Relaxed structures: P-3m1 Ac2O3(0001) on I-42d SiO2(001)

5 cells of Ac2O3(0001) on 3 of SiO2(001), with [1-100] along [110]; the film is strained by +1.5% and −2.3% in the plane and +0.8% along its normal. The learned potential PET-MAD placed the film on the substrate, for up to three pairs of terminations. DFT then relaxed up to 6 Å on each side of the interface, with the rest of the substrate held and the rest of the film rigid, and the same atoms of each slab alone.

The interface (30 Ac, 105 O and 30 Si atoms), relaxed in r2SCAN+rVV10:
165
Lattice="4.8856 4.8856 0 -9.7713 4.8856 0 0 0 50.4" pbc="T T F"
O -2.706 3.161 7.425
O 2.179 3.161 7.425
O -2.706 8.046 7.425
Si -7.086 4.274 8.312
Si -2.2 4.274 8.312
Si 2.685 4.274 8.312
O -5.567 4.529 8.727
O -0.682 4.529 8.727
O 4.204 4.529 8.727
O -7.985 5.303 9.171
O -3.099 5.303 9.171
O 1.787 5.303 9.171
Si -9.439 5.085 9.85
Si -4.553 5.085 9.85
Si 0.332 5.085 9.85
O -0.258 1.563 10.466
O -5.143 6.449 10.466
O -0.258 6.449 10.466
O -4.333 3.999 11.026
O 0.553 3.999 11.026
O -4.333 8.884 11.026
Si -4.828 2.606 11.659
Si 0.057 2.606 11.659
Si -4.828 7.492 11.659
O -1.257 2.931 12.526
O -6.142 7.817 12.526
O -1.257 7.817 12.526
O -3.687 1.95 12.59
O 1.199 1.95 12.59
O -3.687 6.835 12.59
Si -2.443 2.443 13.492
Si 2.443 2.443 13.492
Si -2.443 7.329 13.492
O -1.916 1.221 14.405
O -2.97 3.664 14.405
O 1.916 3.664 14.405
O -6.801 6.107 14.405
O -1.916 6.107 14.405
O -2.97 8.55 14.405
Si -7.328 4.886 15.317
Si -2.443 4.886 15.317
Si 2.443 4.886 15.317
O -6.107 4.359 16.229
O -1.221 4.359 16.229
O 3.664 4.359 16.229
O -8.55 5.413 16.229
O -3.664 5.413 16.229
O 1.221 5.413 16.229
Si 0 0 17.141
Si -4.886 4.886 17.141
Si 0 4.886 17.141
O -0.527 1.221 18.054
O -4.358 3.664 18.054
O 0.527 3.664 18.054
O -5.413 6.107 18.054
O -0.527 6.107 18.054
O -4.359 8.55 18.054
Si -4.886 2.443 18.966
Si 0 2.443 18.966
Si -4.886 7.329 18.966
O -3.669 1.851 19.835
O -6.107 7.993 19.773
O 1.238 2.055 19.948
O -3.68 6.771 19.869
O -1.218 7.815 19.896
O -1.223 2.822 19.97
Si -2.539 2.425 20.825
Si -2.478 7.332 20.779
Si -7.201 7.357 20.765
O -6.507 6.011 21.349
O -3.126 3.766 21.521
O -3 8.614 21.594
O -2.047 6.178 21.805
O 2.314 3.558 21.934
O -2.302 1.314 21.977
Si -7.152 4.936 22.37
Si -2.483 4.826 22.558
Si 2.53 4.855 22.872
O -1.111 4.182 23.097
O -8.326 5.758 23.091
O -6.019 4.331 23.343
O 3.917 4.859 23.722
O -3.489 5.126 23.785
O 1.308 4.779 23.959
Si 0.336 0.825 24.25
Si -0.106 4.029 24.337
Si -4.941 4.78 24.493
O 0.064 2.416 24.572
O -5.439 6.056 25.327
O -4.722 3.601 25.589
O -8.89 5.05 25.584
O -0.628 4.594 25.742
O 3.097 5.662 26.59
Ac -5.772 8.297 26.665
Ac 0.905 6.308 27.001
Ac -6.886 4.5 27.085
Ac -2.988 5.335 27.053
Ac -0.067 2.272 27.314
O -3.61 7.585 27.37
O -7.416 6.779 27.629
O -2.455 3.17 28.366
O -4.944 5.227 28.438
O -1.151 6.642 28.437
O 1.017 4.356 28.537
O -9.522 5.004 28.745
Ac -3.866 7.462 30.059
Ac -4.723 3.525 30.203
Ac -0.87 4.613 30.194
Ac 3.006 5.425 30.15
Ac -7.801 6.434 30.181
O -0.246 2.283 30.814
O -7.057 4.188 30.75
O -6.097 8.079 30.829
O -3.146 5.275 30.895
O 0.83 6.192 30.957
O -4.806 3.537 32.709
O -0.897 4.514 32.709
O 3.011 5.491 32.709
O -7.737 6.468 32.709
O -3.829 7.445 32.709
Ac -0.217 2.261 33.407
Ac -7.057 4.215 33.407
Ac -3.149 5.192 33.407
Ac 0.76 6.17 33.407
Ac -6.08 8.124 33.407
O -2.518 2.888 34.958
O 1.39 3.865 34.958
O -9.358 4.842 34.958
O -5.45 5.819 34.958
O -1.541 6.796 34.958
Ac -4.815 3.522 36.499
Ac -0.906 4.5 36.499
Ac 3.002 5.477 36.499
Ac -7.746 6.454 36.499
Ac -3.838 7.431 36.499
O -0.229 2.247 37.202
O -7.069 4.201 37.202
O -3.16 5.178 37.202
O 0.748 6.155 37.202
O -6.091 8.109 37.202
O -4.818 3.518 38.973
O -0.909 4.495 38.973
O 2.999 5.472 38.973
O -7.749 6.449 38.973
O -3.841 7.427 38.973
Ac -0.229 2.247 39.685
Ac -7.069 4.201 39.685
Ac -3.16 5.178 39.685
Ac 0.748 6.155 39.685
Ac -6.091 8.109 39.685
O -2.537 2.869 41.126
O 1.372 3.847 41.126
O -9.377 4.824 41.126
O -5.468 5.801 41.126
O -1.56 6.778 41.126
Ac -4.921 3.432 42.705
Ac -1.012 4.409 42.705
Ac 2.896 5.386 42.705
Ac -7.852 6.363 42.705
Ac -3.944 7.34 42.705
O -0.316 2.164 43.22
O -7.156 4.118 43.22
O -3.247 5.095 43.22
O 0.661 6.073 43.22
O -6.179 8.027 43.22

The strained slab of P-3m1 Ac2O3(0001) alone (30 Ac and 45 O atoms), relaxed in r2SCAN+rVV10:
75
Lattice="4.8856 4.8856 0 -9.7713 4.8856 0 0 0 30.24" pbc="T T F"
O -4.665 3.569 6.662
O -0.756 4.546 6.662
O 3.152 5.524 6.662
O -7.596 6.501 6.662
O -3.688 7.478 6.662
Ac -0.076 2.294 7.276
Ac -6.915 4.249 7.276
Ac -3.007 5.226 7.276
Ac 0.902 6.203 7.276
Ac -5.938 8.157 7.276
O -2.416 2.888 8.835
O 1.493 3.866 8.835
O -9.256 4.843 8.835
O -5.347 5.82 8.835
O -1.439 6.797 8.835
Ac -4.724 3.51 10.357
Ac -0.816 4.487 10.357
Ac 3.093 5.464 10.357
Ac -7.656 6.441 10.357
Ac -3.747 7.418 10.357
O -0.135 2.236 11.058
O -6.975 4.191 11.058
O -3.067 5.168 11.058
O 0.842 6.145 11.058
O -5.998 8.099 11.058
O -4.735 3.5 12.875
O -0.826 4.477 12.875
O 3.082 5.454 12.875
O -7.666 6.431 12.875
O -3.758 7.409 12.875
Ac -0.146 2.225 13.574
Ac -6.986 4.179 13.574
Ac -3.077 5.156 13.574
Ac 0.831 6.133 13.574
Ac -6.009 8.087 13.574
O -2.447 2.851 15.124
O 1.461 3.828 15.124
O -9.287 4.805 15.124
O -5.379 5.783 15.124
O -1.47 6.76 15.124
Ac -4.744 3.486 16.666
Ac -0.835 4.463 16.666
Ac 3.073 5.44 16.666
Ac -7.675 6.417 16.666
Ac -3.766 7.395 16.666
O -0.158 2.21 17.369
O -6.997 4.164 17.369
O -3.089 5.141 17.369
O 0.82 6.119 17.369
O -6.02 8.073 17.369
O -4.747 3.482 19.139
O -0.838 4.459 19.139
O 3.07 5.436 19.139
O -7.678 6.413 19.139
O -3.77 7.39 19.139
Ac -0.157 2.21 19.851
Ac -6.997 4.164 19.851
Ac -3.089 5.142 19.851
Ac 0.82 6.119 19.851
Ac -6.02 8.073 19.851
O -2.465 2.833 21.292
O 1.443 3.81 21.292
O -9.305 4.787 21.292
O -5.397 5.764 21.292
O -1.488 6.741 21.292
Ac -4.85 3.395 22.872
Ac -0.941 4.372 22.872
Ac 2.967 5.349 22.872
Ac -7.781 6.327 22.872
Ac -3.873 7.304 22.872
O -0.245 2.128 23.386
O -7.084 4.082 23.386
O -3.176 5.059 23.386
O 0.732 6.036 23.386
O -6.107 7.99 23.386
